Relaxed point defects in CdHg2S4Na2 (Pbcn)

Each is one defect in a periodic cell, named by the atoms that it adds and removes. Nearby atoms may have rearranged, and its site needn't be the most stable one. Unless it was free, the lattice is the bulk crystal's, which may come from another functional.

One interstitial Cd atom (Cd9Hg16Na16S32, charge +2), loosely relaxed in r2SCAN+rVV10:
73
Lattice="9.6735 -6.6428 0 9.6735 6.6428 0 0 0 12.7511" pbc="T T T"
Na 6.036 1.52 0.048
Na 8.204 -1.587 0.076
Na 15.692 1.554 0.058
Na 8.431 4.784 0.085
Cd 10.863 -3.249 0.768
S 13.231 -4.016 1.445
S 13.311 2.65 1.482
S 8.589 -4.128 1.561
S 15.81 -0.86 1.641
S 1.18 -0.69 1.628
S 10.932 -0.73 1.618
S 6.083 -0.866 1.708
S 8.371 2.453 1.678
Hg 3.196 0.814 3.035
Cd 14.493 -2.495 3.144
Hg 13.017 0.88 3.061
Hg 11.188 4.063 3.055
Cd 4.757 -2.49 3.229
Cd 9.569 0.836 3.23
Cd 9.667 -5.793 3.295
Hg 8.083 -2.541 3.364
Hg 16.058 0.746 3.406
Hg 6.285 0.812 3.397
Hg 8.129 4.107 3.411
Hg 11.218 -2.221 3.591
S 13.27 -0.835 4.746
S 10.981 2.382 4.744
S 6.148 -3.973 4.82
S 3.534 -0.841 4.761
S 10.918 -4.206 4.903
S 8.492 -0.73 4.926
S 18.086 -0.677 4.916
S 5.982 2.664 4.874
Na 3.668 1.535 6.326
Na 10.863 4.816 6.3
Na 13.322 1.525 6.367
Na 8.49 -4.889 6.528
Na 6.048 -1.56 6.458
Na 15.694 -1.598 6.486
Na 8.516 1.709 6.467
Na 10.783 -1.813 6.589
S 13.301 3.949 7.822
S 13.233 -2.659 7.901
S 1.23 0.624 7.912
S 10.905 0.698 7.935
S 6.155 0.843 8.004
S 15.781 0.837 7.986
S 8.378 4.104 7.962
S 8.457 -2.47 8.11
Hg 3.337 -0.817 9.292
Hg 11.29 -4.167 9.391
Hg 12.993 -0.74 9.351
Hg 11.254 2.576 9.431
Cd 4.904 2.512 9.52
Cd 14.561 2.498 9.53
Cd 9.574 5.746 9.47
Cd 9.638 -0.757 9.625
Hg 6.381 -0.818 9.726
Hg 16.023 -0.826 9.711
Hg 8.162 2.497 9.737
Hg 8.187 -4.141 9.802
S 11.042 -2.463 11.094
S 3.718 0.792 11.054
S 13.238 0.907 11.094
S 10.925 4.261 11.14
S 18.017 0.587 11.231
S 6.083 -2.659 11.253
S 8.506 0.726 11.336
S 6.071 3.98 11.25
Na 1.253 0.545 12.041
Na 3.776 -1.646 12.643
Na 13.561 -1.403 12.629
Na 10.874 1.816 12.714

S in place of one Na atom (Cd8Hg16Na15S33, charge +1), relaxed in r2SCAN+rVV10:
72
Lattice="9.6735 -6.6428 0 9.6735 6.6428 0 0 0 12.7511" pbc="T T T"
Na 5.921 1.489 0.031
Na 8.45 -1.851 0.075
Na 15.663 1.537 0.078
Na 8.455 4.885 0.068
S 1.097 -0.737 1.447
S 13.349 -4.044 1.53
S 6.07 -0.963 1.472
S 10.846 -0.69 1.464
S 13.262 2.535 1.453
S 8.349 -4.21 1.681
S 15.799 -0.921 1.71
S 8.277 2.374 1.734
Hg 11.128 -2.563 2.943
Hg 12.979 0.745 3.039
Hg 11.291 4.113 2.996
Cd 4.883 -2.596 3.055
Hg 3.333 0.805 3.097
Cd 9.674 -5.862 3.187
Cd 14.415 -2.493 3.204
Hg 6.49 0.633 3.21
Cd 9.726 0.774 3.238
Hg 8.214 4.168 3.3
Hg 16.051 0.773 3.395
Hg 8.127 -2.589 3.454
S 3.493 -1.055 4.568
S 10.952 -4.209 4.678
S 10.982 2.429 4.719
S 13.249 -0.905 4.783
S 6.033 -4.017 4.886
S 8.412 -0.69 4.921
S 18.116 -0.733 4.911
S 6.093 2.359 4.979
Na 10.91 -1.84 6.286
Na 5.874 -1.563 6.308
Na 13.327 1.552 6.306
Na 10.905 4.964 6.28
S 4.939 1.361 6.393
Na 8.45 -4.874 6.486
Na 15.654 -1.489 6.532
Na 8.744 1.882 6.451
S 10.884 0.698 7.844
S 13.266 4.054 7.829
S 13.259 -2.581 7.902
S 1.168 0.724 7.855
S 15.762 0.897 8.045
S 6.199 1.203 8.046
S 8.389 4.251 8.024
S 8.265 -2.375 8.065
Hg 3.314 -0.724 9.314
Hg 11.18 2.557 9.347
Hg 11.142 -4.079 9.355
Hg 12.993 -0.754 9.406
Cd 14.422 2.515 9.544
Hg 6.453 -0.848 9.632
Cd 9.739 -0.79 9.555
Cd 9.66 5.912 9.561
Cd 4.683 2.689 9.708
Hg 8.058 -4.068 9.79
Hg 16.042 -0.727 9.809
Hg 8.143 2.682 9.827
S 10.88 -2.46 11.123
S 8.221 0.651 11.12
S 3.556 0.874 11.084
S 13.182 0.892 11.132
S 10.868 4.186 11.092
S 5.919 -2.629 11.223
S 18.091 0.721 11.292
S 6.058 4.067 11.344
Na 3.555 -1.56 12.648
Na 10.831 -4.913 12.676
Na 13.276 -1.518 12.697
Na 10.87 1.793 12.688

S in place of one Na atom (Cd8Hg16Na15S33, charge +3), loosely relaxed in r2SCAN+rVV10:
72
Lattice="9.6735 -6.6428 0 9.6735 6.6428 0 0 0 12.7511" pbc="T T T"
Na 8.575 -1.87 -0.001
S 13.282 -3.838 1.361
S 13.246 2.585 1.411
S 1.298 -0.709 1.574
S 10.759 -0.658 1.564
S 15.98 -0.812 1.745
S 5.805 -0.739 1.658
S 8.609 -4.131 1.918
Hg 3.53 0.409 1.98
S 8.144 2.382 2.003
Cd 5.21 -2.835 2.839
Hg 11.452 -2.6 2.847
Hg 13.044 0.758 2.953
Hg 11.319 4.024 3.01
Cd 14.535 -2.412 3.052
Cd 9.868 -5.878 3.351
Cd 9.83 0.849 3.352
Hg 6.523 0.786 3.51
Hg 16.151 0.832 3.489
Hg 8.187 4.21 3.514
Hg 8.366 -2.46 3.59
S 13.263 -0.863 4.687
S 11.259 -4.159 4.807
S 11.055 2.517 4.828
S 6.015 -3.902 4.906
S 3.504 -0.292 4.871
S 18.217 -0.632 5.016
S 8.304 -0.523 4.976
S 5.339 2.482 4.981
S 3.498 1.514 5.638
Na 13.352 1.538 6.339
Na 10.94 -1.713 6.417
Na 10.75 4.789 6.508
Na 15.592 -1.549 6.561
Na 8.389 -4.955 6.687
Na 6.012 -1.598 6.661
Na 8.543 1.702 6.746
S 13.233 -2.635 7.847
S 1.14 0.658 7.88
S 10.899 0.717 7.87
S 13.24 4.022 7.851
S 8.421 -2.462 8.019
S 15.731 0.886 8.013
S 6.11 0.836 8.086
S 8.324 4.182 8.075
Hg 11.202 -4.065 9.291
Hg 12.982 -0.753 9.319
Hg 3.288 -0.68 9.252
Hg 11.191 2.571 9.391
Cd 4.79 2.514 9.519
Cd 14.512 2.556 9.548
Cd 9.644 -0.766 9.558
Cd 9.638 5.851 9.62
Hg 16.043 -0.774 9.734
Hg 8.154 -4.077 9.799
Hg 6.367 -0.786 9.847
Hg 8.098 2.544 9.835
S 10.892 -2.445 11.066
S 3.549 0.848 11.103
S 13.221 0.887 11.062
S 10.8 4.146 11.172
S 6.08 -2.677 11.321
S 8.433 0.681 11.34
S 18.09 0.708 11.328
S 5.99 4.034 11.257
Na 3.579 -1.797 12.297
Na 10.839 -4.861 12.507
Na 13.221 -1.584 12.459
Na 10.88 1.588 12.528
Na 15.61 1.348 12.657
Na 6.011 1.589 12.66
Na 8.366 4.773 12.72

S in place of one Na atom (Cd8Hg16Na15S33, charge -1), relaxed in r2SCAN+rVV10:
72
Lattice="9.6735 -6.6428 0 9.6735 6.6428 0 0 0 12.7511" pbc="T T T"
Na 5.991 1.536 0.026
Na 8.489 -1.842 0.072
Na 15.655 1.495 0.119
Na 8.469 4.823 0.06
S 6.049 -1.004 1.399
S 1.132 -0.702 1.427
S 10.85 -0.686 1.446
S 13.279 2.655 1.407
S 8.302 -4.218 1.631
S 13.335 -4.066 1.567
S 8.45 2.422 1.572
S 15.728 -0.929 1.744
Hg 11.099 -2.543 2.94
Hg 12.885 0.925 2.996
Hg 11.208 4.216 3.042
Cd 9.616 -5.871 3.122
Cd 4.81 -2.502 3.106
Hg 6.482 0.583 3.08
Cd 9.691 0.814 3.212
Cd 14.261 -2.378 3.263
Hg 8.123 4.091 3.297
Hg 8.1 -2.632 3.435
Hg 15.983 0.767 3.44
Hg 3.368 0.962 3.35
S 10.871 -4.218 4.648
S 3.586 -0.959 4.738
S 10.902 2.525 4.734
S 13.038 -0.672 4.759
S 6.8 2.14 4.85
S 6.01 -3.974 4.88
S 8.598 -0.791 4.899
S 18.061 -0.704 4.858
S 4.963 2.874 5.371
Na 10.869 -1.875 6.316
Na 13.262 1.64 6.311
Na 10.839 4.939 6.296
Na 5.965 -1.385 6.404
Na 8.444 -4.901 6.468
Na 15.597 -1.477 6.534
Na 8.705 1.594 6.693
S 1.114 0.641 7.882
S 10.951 0.639 7.93
S 13.279 3.988 7.878
S 13.14 -2.586 7.98
S 8.395 -2.49 8.038
S 8.35 4.139 8.048
S 6.225 0.82 8.138
S 15.752 0.865 8.056
Hg 3.259 -0.737 9.293
Hg 11.174 -4.13 9.356
Hg 11.168 2.533 9.392
Hg 12.945 -0.808 9.543
Cd 4.794 2.48 9.46
Cd 9.655 -0.851 9.595
Cd 14.438 2.477 9.593
Cd 9.606 5.818 9.577
Hg 8.104 -4.139 9.776
Hg 6.345 -0.852 9.838
Hg 16.022 -0.809 9.778
Hg 8.088 2.485 9.797
S 3.541 0.865 11.072
S 10.909 4.189 11.107
S 10.875 -2.528 11.157
S 13.232 0.864 11.22
S 6.008 -2.721 11.286
S 8.496 0.65 11.315
S 18.058 0.65 11.304
S 5.993 3.96 11.259
Na 10.871 -4.922 12.696
Na 13.275 -1.616 12.718
Na 3.545 -1.511 12.656
Na 10.84 1.788 12.674

S in place of one Na atom (Cd8Hg16Na15S33, charge -3), loosely relaxed in r2SCAN+rVV10:
72
Lattice="9.6735 -6.6428 0 9.6735 6.6428 0 0 0 12.7511" pbc="T T T"
Na 15.536 1.516 0.037
Na 6.047 1.567 0.029
Na 8.492 -1.782 0.056
Na 8.471 4.833 0.082
S 1.106 -0.667 1.373
S 10.882 -0.607 1.446
S 13.288 2.613 1.508
S 8.283 -4.108 1.623
S 6.069 -0.781 1.587
S 15.733 -0.843 1.618
S 8.405 2.481 1.576
S 13.221 -4.105 1.819
Hg 11.169 -2.511 2.867
Cd 9.628 -5.816 3.033
Hg 11.255 4.212 2.96
Cd 4.912 -2.508 3.069
Cd 9.59 0.827 3.148
Hg 12.926 0.853 3.117
Cd 14.522 -2.425 3.223
Hg 16.043 0.807 3.346
Hg 6.281 0.887 3.282
Hg 8.113 -2.511 3.428
Hg 8.194 4.122 3.352
Hg 3.198 1.09 3.851
S 3.428 -1.24 4.644
S 10.65 -4.069 4.653
S 10.88 2.474 4.655
S 13.209 -0.857 4.805
S 18.154 -0.619 4.834
S 6.317 2.764 4.79
S 6.041 -4.001 4.874
S 8.407 -0.628 4.901
Na 8.376 -4.832 6.449
Na 10.883 -1.755 6.353
Na 5.819 -1.207 6.426
Na 13.276 1.585 6.364
Na 8.546 1.865 6.432
Na 10.815 4.935 6.367
S 3.811 1.154 6.515
Na 15.589 -1.605 6.566
S 13.361 -3.633 7.415
S 10.726 0.804 7.827
S 13.371 3.941 7.858
S 10.461 -6.013 8.002
S 8.472 -2.464 8.106
S 15.844 0.901 8.055
S 8.32 4.187 8.113
S 6.602 0.796 8.277
Hg 13.03 -0.975 8.791
Hg 3.312 -0.463 8.787
Hg 11.371 -4.048 9.237
Cd 5.053 2.491 9.514
Hg 11.418 2.466 9.479
Cd 9.837 -0.795 9.624
Cd 14.557 2.525 9.639
Hg 8.274 -4.192 9.766
Hg 15.889 -0.766 9.807
Hg 8.322 2.437 9.778
Cd 9.571 5.755 9.763
Hg 6.46 -0.899 9.912
S 3.61 0.828 10.892
S 10.947 -2.555 11.145
S 13.247 0.931 11.097
S 10.97 4.175 11.158
S 5.97 4.014 11.33
S 6.002 -2.65 11.424
S 8.673 0.687 11.405
S 18.026 0.693 11.407
Na 13.235 -1.472 12.463
Na 10.929 -4.975 12.565
Na 3.576 -1.479 12.552
Na 10.986 1.82 12.681

S in place of one Na atom (Cd8Hg16Na15S33, charge +2, atomic moments summing to 0.7 μB), loosely relaxed in r2SCAN+rVV10:
72
Lattice="9.6735 -6.6428 0 9.6735 6.6428 0 0 0 12.7511" pbc="T T T"
Na 8.528 -1.853 0.029
S 13.21 -3.892 1.436
S 13.225 2.591 1.435
S 10.84 -0.657 1.496
S 1.273 -0.691 1.579
S 5.721 -0.725 1.588
S 15.861 -0.878 1.744
S 8.267 -4.127 1.764
S 8.223 2.366 1.887
Hg 3.47 0.46 2.36
Cd 5.341 -2.881 2.751
Hg 11.29 -2.587 2.907
Hg 13.033 0.735 2.959
Hg 11.324 4.049 3.016
Cd 14.454 -2.487 3.131
Cd 9.674 -5.816 3.222
Cd 9.875 0.819 3.297
Hg 6.665 0.677 3.402
Hg 8.179 4.172 3.422
Hg 16.075 0.75 3.528
Hg 8.329 -2.587 3.633
S 10.702 -4.052 4.742
S 13.239 -0.876 4.725
S 11.024 2.519 4.819
S 5.971 -3.935 4.913
S 8.367 -0.549 4.944
S 3.71 -0.24 4.914
S 18.123 -0.679 4.951
S 5.662 2.466 4.995
S 3.913 1.566 5.734
Na 13.333 1.537 6.333
Na 10.919 -1.786 6.399
Na 10.768 4.865 6.444
Na 15.645 -1.541 6.543
Na 8.454 -4.875 6.583
Na 6.036 -1.578 6.608
Na 8.592 1.732 6.661
S 13.26 4.032 7.833
S 13.258 -2.612 7.856
S 1.155 0.675 7.874
S 10.91 0.705 7.879
S 15.781 0.902 8.017
S 8.401 -2.441 8.062
S 6.194 0.848 8.117
S 8.359 4.179 8.063
Hg 3.293 -0.688 9.25
Hg 11.202 -4.074 9.318
Hg 13.005 -0.76 9.354
Hg 11.196 2.568 9.385
Cd 4.796 2.515 9.506
Cd 14.506 2.551 9.543
Cd 9.666 -0.766 9.588
Cd 9.654 5.858 9.598
Hg 16.059 -0.768 9.736
Hg 8.145 -4.097 9.798
Hg 8.108 2.528 9.811
Hg 6.379 -0.799 9.857
S 10.92 -2.446 11.087
S 3.537 0.868 11.077
S 13.252 0.885 11.085
S 6.007 4.024 11.245
S 10.835 4.162 11.155
S 6.035 -2.673 11.32
S 8.442 0.692 11.348
S 18.106 0.692 11.325
Na 3.563 -1.695 12.396
Na 10.898 1.622 12.537
Na 10.838 -4.863 12.562
Na 13.27 -1.578 12.551
Na 15.667 1.399 12.728
Na 5.934 1.603 12.702
Na 8.367 4.762 12.721

S in place of one Na atom (Cd8Hg16Na15S33, charge -2, atomic moments summing to 0.6 μB), relaxed in r2SCAN+rVV10:
72
Lattice="9.6735 -6.6428 0 9.6735 6.6428 0 0 0 12.7511" pbc="T T T"
Na 8.49 -1.793 0.077
Na 15.62 1.515 0.1
Na 6.034 1.563 0.072
Na 8.494 4.864 0.1
S 1.185 -0.653 1.433
S 13.319 -4.029 1.549
S 10.913 -0.617 1.459
S 13.259 2.619 1.524
S 8.286 -4.128 1.629
S 6.101 -0.818 1.619
S 8.455 2.49 1.596
S 15.745 -0.853 1.676
Hg 11.123 -2.498 2.907
Hg 11.215 4.164 2.984
Cd 9.603 -5.808 3.072
Cd 4.841 -2.492 3.116
Hg 12.943 0.809 3.093
Cd 14.493 -2.5 3.236
Cd 9.65 0.845 3.17
Hg 3.264 0.907 3.233
Hg 6.365 0.845 3.326
Hg 8.093 -2.519 3.418
Hg 16.022 0.81 3.4
Hg 8.15 4.118 3.373
S 10.806 -4.138 4.605
S 3.498 -0.998 4.665
S 10.921 2.491 4.72
S 13.229 -0.886 4.8
S 6.313 2.733 4.802
S 6.018 -3.963 4.891
S 8.473 -0.652 4.9
S 18.132 -0.621 4.855
Na 10.9 -1.882 6.347
Na 13.321 1.577 6.334
Na 10.795 5.009 6.326
Na 8.342 -4.843 6.41
Na 5.966 -1.285 6.448
Na 15.684 -1.647 6.52
Na 8.602 1.807 6.475
S 3.737 1.411 6.561
S 13.357 -3.403 7.566
S 10.886 0.682 7.882
S 13.299 3.93 7.858
S 10.374 -5.959 7.972
S 15.734 0.84 8.036
S 8.39 -2.482 8.052
S 8.382 4.14 8.115
S 6.587 0.795 8.289
Hg 3.401 -0.281 8.443
Hg 11.288 -4.127 9.322
Hg 12.86 -0.829 9.283
Hg 11.338 2.603 9.343
Cd 9.632 -0.818 9.597
Cd 5.043 2.474 9.59
Cd 14.525 2.526 9.62
Hg 8.203 -4.204 9.717
Cd 9.599 5.776 9.747
Hg 15.894 -0.816 9.774
Hg 8.283 2.456 9.847
Hg 6.349 -0.877 9.947
S 3.566 0.765 10.809
S 10.969 -2.485 11.105
S 13.298 0.899 11.183
S 10.923 4.152 11.162
S 6.038 4.014 11.348
S 5.957 -2.678 11.418
S 8.627 0.663 11.427
S 18.017 0.703 11.376
Na 10.973 -4.958 12.534
Na 3.559 -1.513 12.462
Na 13.295 -1.548 12.617
Na 10.937 1.791 12.658

S in place of one Hg atom (Cd8Hg15Na16S33, charge +2), loosely relaxed in r2SCAN+rVV10:
72
Lattice="9.6735 -6.6428 0 9.6735 6.6428 0 0 0 12.7511" pbc="T T T"
Na 8.487 4.812 0.024
Na 15.583 1.487 0.078
S 1.317 -0.609 1.485
S 8.17 -4.154 1.612
S 13.218 2.587 1.557
S 13.223 -3.762 1.698
S 15.838 -0.917 1.727
S 5.938 -0.769 1.657
S 8.558 2.377 1.672
S 11.046 -1.167 1.807
S 11.199 -3.146 2.171
Hg 3.283 0.64 2.861
Cd 9.502 -5.834 3.023
Hg 11.225 4.13 2.997
Cd 4.817 -2.523 3.226
Hg 12.989 0.868 3.221
Hg 8.093 -2.512 3.362
Hg 6.307 0.847 3.398
Hg 16.028 0.801 3.408
Cd 9.639 0.855 3.399
Hg 8.184 4.089 3.38
Cd 14.546 -2.332 3.45
S 10.973 -3.755 4.124
S 3.589 -0.814 4.764
S 10.99 2.511 4.779
S 6.034 -3.999 4.923
S 13.226 -0.795 4.914
S 8.394 -0.698 4.902
S 18.238 -0.643 4.852
S 6.163 2.685 4.928
Na 10.845 -1.66 6.226
Na 10.9 4.93 6.315
Na 3.841 1.476 6.4
Na 13.367 1.591 6.43
Na 6.033 -1.564 6.511
Na 8.516 1.787 6.542
Na 8.287 -4.998 6.598
Na 15.687 -1.541 6.577
S 1.204 0.775 7.761
S 13.278 -2.659 7.871
S 10.917 0.694 7.862
S 13.303 4.068 7.899
S 8.408 -2.475 8.024
S 8.388 4.203 8.032
S 15.711 0.843 8.11
S 6.165 0.878 8.071
Hg 11.2 -4.059 9.317
Hg 12.971 -0.762 9.343
Hg 11.193 2.577 9.337
Hg 3.296 -0.752 9.44
Cd 9.71 -0.832 9.545
Cd 9.671 5.897 9.48
Cd 4.827 2.511 9.583
Cd 14.464 2.533 9.617
Hg 8.117 -4.115 9.767
Hg 6.384 -0.819 9.752
Hg 16.031 -0.816 9.835
Hg 8.152 2.523 9.759
S 10.936 -2.489 11.134
S 13.196 0.852 11.129
S 10.941 4.252 11.057
S 18.068 0.644 11.248
S 3.574 0.9 11.168
S 6.045 -2.634 11.298
S 8.567 0.667 11.27
S 6.081 3.938 11.322
Na 10.736 -5.031 12.411
Na 13.431 -1.563 12.541
Na 3.661 -1.591 12.619
Na 10.881 1.876 12.591
Na 8.417 -1.847 12.732
Na 6.247 1.397 12.655

S in place of one Hg atom (Cd8Hg15Na16S33, charge +1, atomic moments summing to 0.7 μB), relaxed in r2SCAN+rVV10:
72
Lattice="9.6735 -6.6428 0 9.6735 6.6428 0 0 0 12.7511" pbc="T T T"
Na 8.36 -1.846 0.032
Na 6.26 1.46 0.052
Na 15.603 1.487 0.086
Na 8.516 4.853 0.087
S 4.027 2.518 1.388
S 1.252 -0.67 1.469
S 13.217 2.601 1.54
S 8.163 -4.169 1.645
S 6.077 -0.881 1.707
S 15.842 -0.896 1.715
S 8.54 2.415 1.738
S 10.695 -0.869 1.79
S 11.168 -2.811 2.131
Hg 3.342 0.777 2.896
Cd 9.58 -5.794 3.01
Hg 11.171 4.132 3.027
Hg 12.974 0.801 3.11
Cd 4.75 -2.502 3.245
Cd 14.445 -2.514 3.218
Hg 8.037 -2.513 3.407
Hg 6.365 0.813 3.391
Hg 16.015 0.812 3.406
Hg 8.112 4.161 3.41
Cd 9.59 0.875 3.499
S 10.959 -3.589 3.997
S 3.49 -0.77 4.731
S 13.256 -0.877 4.775
S 11.001 2.512 4.816
S 5.961 -4.005 4.935
S 18.253 -0.565 4.861
S 6.15 2.68 4.9
S 8.403 -0.744 5.01
Na 10.906 -1.661 6.204
Na 10.858 4.927 6.321
Na 3.858 1.475 6.405
Na 13.338 1.523 6.367
Na 6.018 -1.579 6.509
Na 15.691 -1.541 6.481
Na 8.266 -4.955 6.594
Na 8.491 1.781 6.555
S 1.186 0.79 7.776
S 13.298 -2.666 7.871
S 10.909 0.663 7.869
S 13.297 4.011 7.86
S 8.403 4.205 8.036
S 8.393 -2.486 8.061
S 15.707 0.833 8.086
S 6.165 0.862 8.075
Hg 11.201 2.543 9.345
Hg 11.215 -4.087 9.378
Hg 3.302 -0.796 9.373
Hg 12.984 -0.798 9.371
Cd 9.696 5.89 9.51
Cd 9.704 -0.84 9.563
Cd 4.85 2.503 9.595
Cd 14.459 2.506 9.609
Hg 8.134 -4.119 9.804
Hg 6.38 -0.818 9.78
Hg 16.062 -0.817 9.8
Hg 8.162 2.534 9.776
S 13.207 0.82 11.145
S 3.551 0.854 11.089
S 10.951 4.215 11.061
S 10.939 -2.472 11.158
S 6.009 -2.65 11.296
S 8.538 0.665 11.278
S 18.126 0.654 11.279
S 6.112 3.957 11.295
Na 10.855 -4.943 12.573
Na 13.448 -1.667 12.599
Na 10.87 1.851 12.644
Na 3.661 -1.543 12.665

S in place of one Cd atom (Cd7Hg16Na16S33, charge +4), loosely relaxed in r2SCAN+rVV10:
72
Lattice="9.6735 -6.6428 0 9.6735 6.6428 0 0 0 12.7511" pbc="T T T"
Na 6.117 1.553 0.012
S 13.246 -4.055 1.504
S 10.781 -0.703 1.462
S 8.505 2.483 1.592
S 13.074 2.769 1.58
S 15.773 -0.869 1.65
S 6.356 -1.032 1.771
S 0.906 -0.378 1.8
S 8.6 -4.591 1.954
Hg 11.307 -2.598 2.865
Hg 12.746 0.777 2.964
Cd 14.506 -2.522 3.137
Hg 3.584 0.794 3.053
Hg 11.255 4.124 3.053
S 9.672 -5.806 3.192
Cd 4.822 -2.521 3.235
Cd 9.676 0.824 3.203
Hg 15.761 0.792 3.332
Hg 8.063 4.137 3.304
Hg 6.603 0.774 3.391
Hg 8.02 -2.585 3.504
S 10.742 -4.586 4.428
S 13.005 -1.015 4.596
S 18.441 -0.391 4.578
S 3.594 -0.862 4.733
S 10.867 2.486 4.791
S 6.265 2.757 4.78
S 6.089 -4.051 4.87
S 8.561 -0.705 4.93
Na 10.826 -1.563 6.441
Na 13.242 1.548 6.357
Na 8.537 1.799 6.498
Na 10.99 4.765 6.482
Na 6.11 -1.547 6.573
Na 3.77 1.306 6.583
Na 8.398 -4.929 6.684
Na 15.498 -1.717 6.652
S 1.243 0.706 7.829
S 13.19 -2.676 7.862
S 10.905 0.808 7.922
S 13.348 4.057 7.865
S 8.41 4.332 7.912
S 8.449 -2.45 8.014
S 15.713 0.825 7.953
S 6.145 0.924 8.068
Hg 11.174 -4.053 9.316
Hg 12.953 -0.757 9.336
Hg 3.311 -0.77 9.407
Cd 14.554 2.527 9.512
Hg 11.228 2.607 9.505
Cd 9.67 -0.75 9.553
Cd 4.784 2.527 9.619
Hg 8.107 2.607 9.594
Cd 9.67 5.895 9.552
Hg 16.033 -0.771 9.723
Hg 8.164 -4.059 9.794
Hg 6.393 -0.758 9.792
S 10.897 -2.444 11.097
S 13.205 0.918 11.065
S 3.638 0.824 11.18
S 8.448 0.812 11.189
S 10.937 4.327 11.186
S 6.162 -2.677 11.263
S 18.109 0.702 11.285
S 6.001 4.054 11.262
Na 10.945 -4.923 12.426
Na 3.847 -1.722 12.463
Na 13.229 -1.558 12.547
Na 15.588 1.302 12.539
Na 10.818 1.788 12.609
Na 8.372 4.754 12.627
Na 8.531 -1.565 12.67

S in place of one Cd atom (Cd7Hg16Na16S33, charge +2), loosely relaxed in r2SCAN+rVV10:
72
Lattice="9.6735 -6.6428 0 9.6735 6.6428 0 0 0 12.7511" pbc="T T T"
Na 8.479 -1.537 0.093
Na 5.991 1.588 0.063
S 10.527 5.77 1.416
S 13.161 -3.959 1.521
S 6.122 -0.833 1.539
S 10.889 -0.696 1.477
S 13.3 2.685 1.494
S 15.79 -0.845 1.589
S 8.454 2.396 1.602
S 8.91 -4.775 1.896
S 10.024 -6.093 2.882
Hg 11.089 -2.555 2.99
Hg 12.986 0.818 2.99
Hg 3.496 0.871 3.027
Hg 11.373 4.022 2.965
Cd 5.029 -2.457 3.102
Cd 14.463 -2.436 3.135
Cd 9.752 0.795 3.201
Hg 16.074 0.856 3.225
Hg 6.565 0.766 3.312
Hg 8.119 4.061 3.329
S 18.592 -0.5 4.424
S 3.563 -0.87 4.624
S 13.27 -0.812 4.718
S 6.188 2.771 4.743
S 6.178 -3.997 4.806
Hg 8.444 -2.876 4.8
S 10.948 2.474 4.762
S 10.728 -3.921 4.95
S 8.339 -0.4 4.96
Na 10.997 -1.537 6.346
Na 13.247 1.544 6.346
Na 10.962 4.824 6.331
Na 3.609 1.525 6.393
Na 5.927 -1.422 6.516
Na 8.506 1.863 6.485
Na 15.459 -1.683 6.555
Na 8.5 -5.283 6.716
S 13.287 4.029 7.847
S 13.188 -2.656 7.898
S 1.262 0.642 7.879
S 10.864 0.784 7.909
S 15.687 0.82 7.944
S 8.379 4.324 7.931
S 8.34 -2.45 7.959
S 6.05 0.939 8.043
Hg 11.135 -4.076 9.323
Hg 3.296 -0.79 9.389
Hg 12.917 -0.771 9.376
Cd 9.607 -0.788 9.504
Cd 14.509 2.52 9.507
Hg 11.193 2.566 9.495
Cd 4.747 2.514 9.617
Hg 8.072 2.596 9.605
Cd 9.67 5.838 9.597
Hg 8.091 -4.084 9.715
Hg 16.003 -0.784 9.719
Hg 6.357 -0.747 9.765
S 10.825 -2.451 11.078
S 3.545 0.834 11.15
S 13.183 0.908 11.078
S 6.101 -2.671 11.225
S 18.038 0.69 11.215
S 8.388 0.77 11.159
S 10.909 4.249 11.197
S 5.959 4.038 11.258
Na 10.87 -4.952 12.49
Na 3.812 -1.614 12.56
Na 13.199 -1.56 12.598
Na 15.541 1.387 12.602
Na 10.795 1.759 12.665
Na 8.284 4.718 12.701

S in place of one Cd atom (Cd7Hg16Na16S33, charge +3, atomic moments summing to 0.7 μB), loosely relaxed in r2SCAN+rVV10:
72
Lattice="9.6735 -6.6428 0 9.6735 6.6428 0 0 0 12.7511" pbc="T T T"
Na 6.098 1.542 0.037
S 13.246 -4.036 1.504
S 10.819 -0.707 1.478
S 8.461 2.492 1.631
S 13.135 2.734 1.553
S 6.291 -0.983 1.732
S 15.782 -0.861 1.654
S 0.929 -0.492 1.658
S 8.581 -4.469 1.858
Hg 11.255 -2.588 2.929
Hg 3.507 0.804 3.046
Hg 12.801 0.788 2.98
Hg 11.229 4.129 2.995
Cd 14.504 -2.512 3.146
S 9.685 -5.796 3.192
Cd 4.824 -2.51 3.225
Cd 9.675 0.824 3.198
Hg 15.831 0.805 3.334
Hg 8.071 -2.577 3.447
Hg 6.544 0.79 3.377
Hg 8.099 4.148 3.363
S 10.754 -4.452 4.544
S 13.067 -0.971 4.638
S 3.58 -0.854 4.73
S 18.427 -0.472 4.699
S 10.902 2.493 4.749
S 6.212 2.733 4.807
S 6.084 -4.034 4.871
S 8.523 -0.706 4.908
Na 13.259 1.54 6.331
Na 10.824 -1.615 6.397
Na 10.974 4.786 6.423
Na 6.098 -1.547 6.542
Na 3.752 1.362 6.521
Na 8.538 1.8 6.472
Na 8.402 -4.921 6.63
Na 15.522 -1.681 6.604
S 1.245 0.695 7.845
S 13.211 -2.673 7.865
S 10.902 0.776 7.908
S 13.334 4.04 7.862
S 8.408 4.301 7.93
S 8.441 -2.453 8.01
S 15.726 0.826 7.969
S 6.139 0.91 8.06
Hg 11.184 -4.07 9.336
Hg 12.958 -0.767 9.343
Hg 3.308 -0.78 9.398
Cd 14.544 2.52 9.517
Hg 11.224 2.585 9.481
Cd 9.672 -0.769 9.554
Cd 4.797 2.521 9.612
Hg 8.116 2.586 9.617
Cd 9.671 5.874 9.554
Hg 16.037 -0.783 9.731
Hg 8.159 -4.073 9.777
Hg 6.388 -0.768 9.784
S 10.904 -2.451 11.104
S 13.212 0.905 11.071
S 3.623 0.826 11.163
S 8.45 0.783 11.201
S 10.937 4.295 11.172
S 6.141 -2.676 11.259
S 18.107 0.694 11.271
S 6.016 4.036 11.266
Na 10.936 -4.926 12.486
Na 3.823 -1.69 12.508
Na 13.246 -1.559 12.577
Na 15.606 1.351 12.6
Na 10.817 1.791 12.637
Na 8.529 -1.614 12.713
Na 8.382 4.78 12.688
